Relaxed crystal structures

Bi2MgO4 (P42/mbc), relaxed in r2SCAN+rVV10:
{"group": "P4_2/mbc", "cell": {"a": 8.486, "c": 6.148}, "sites": [["Mg", "4d", 0, 0.5, 0.25], ["Bi", "8h", 0.1683, 0.1597, 0], ["O", "8g", 0.6728, 0.1728, 0.25], ["O", "8h", 0.0906, 0.6413, 0]]}

CaBi2O4 (P42/mbc), relaxed in r2SCAN+rVV10:
{"group": "P4_2/mbc", "cell": {"a": 9.073, "c": 6.43}, "sites": [["Ca", "4d", 0, 0.5, 0.25], ["Bi", "8h", 0.1801, 0.1687, 0], ["O", "8g", 0.6798, 0.1798, 0.25], ["O", "8h", 0.0957, 0.6546, 0]]}

CaBi2O4 (Pbam), relaxed in r2SCAN+rVV10:
{"group": "Pbam", "cell": {"a": 7.711, "b": 10.18, "c": 6.563}, "sites": [["Ca", "4e", 0, 0, 0.2492], ["Bi", "4g", 0.1329, 0.2927, 0], ["Bi", "4h", 0.1362, 0.6973, 0.5], ["O", "4g", 0.1669, 0.0955, 0], ["O", "4h", 0.0972, 0.1436, 0.5], ["O", "8i", 0.1871, 0.8201, 0.2441]]}

SrBi2O4 (Pbam), relaxed in r2SCAN+rVV10:
{"group": "Pbam", "cell": {"a": 7.456, "b": 11.089, "c": 6.789}, "sites": [["Sr", "4e", 0, 0, 0.2513], ["Bi", "4g", 0.1354, 0.2771, 0], ["Bi", "4h", 0.1158, 0.705, 0.5], ["O", "4g", 0.1815, 0.0976, 0], ["O", "4h", 0.107, 0.148, 0.5], ["O", "8i", 0.1801, 0.8094, 0.2415]]}

BaBi2O4 (C2/c), relaxed in r2SCAN+rVV10:
{"group": "C2/c", "cell": {"a": 17.546, "b": 12.366, "c": 13.243, "beta": 125.98}, "sites": [["Ba", "8f", 0.0485, 0.0979, 0.4228], ["Ba", "8f", 0.2103, 0.2294, 0.3261], ["Bi", "8f", 0.0624, 0.4029, 0.4642], ["Bi", "8f", 0.0668, 0.2515, 0.9618], ["Bi", "8f", 0.1632, 0.0893, 0.7806], ["Bi", "8f", 0.1957, 0.4506, 0.791], ["O", "8f", -0.0121, 0.1107, 0.8966], ["O", "8f", 0.0813, 0.3386, 0.6288], ["O", "8f", 0.0553, 0.2823, 0.1067], ["O", "8f", 0.1128, 0.0558, 0.2911], ["O", "8f", 0.1346, 0.2904, 0.4396], ["O", "8f", 0.1968, 0.0779, 0.6511], ["O", "8f", 0.1987, 0.4762, 0.634], ["O", "8f", 0.2032, 0.1696, 0.1201]]}

BaBi2O4 (P-1), relaxed in r2SCAN+rVV10:
{"group": "P-1", "cell": {"a": 6.812, "b": 7.475, "c": 10.306, "alpha": 97.88, "beta": 89.9, "gamma": 89.9}, "sites": [["Ba", "2i", 0.0981, 0.2367, 0.0138], ["Ba", "2i", 0.4072, 0.2588, 0.498], ["Bi", "2i", 0.086, 0.5767, 0.3344], ["Bi", "2i", 0.0918, 0.9245, 0.6732], ["Bi", "2i", 0.4168, 0.9249, 0.1782], ["Bi", "2i", 0.3844, 0.6117, 0.8195], ["O", "2i", 0.0491, 0.4695, 0.8466], ["O", "2i", 0.0439, 0.1803, 0.5857], ["O", "2i", 0.1034, 0.9398, 0.1743], ["O", "2i", 0.2243, 0.8592, 0.8666], ["O", "2i", 0.3012, 0.5798, 0.6259], ["O", "2i", 0.3606, 0.2218, 0.2175], ["O", "2i", 0.3588, 0.688, 0.2843], ["O", "2i", 0.3951, 1.0118, 0.6516]]}
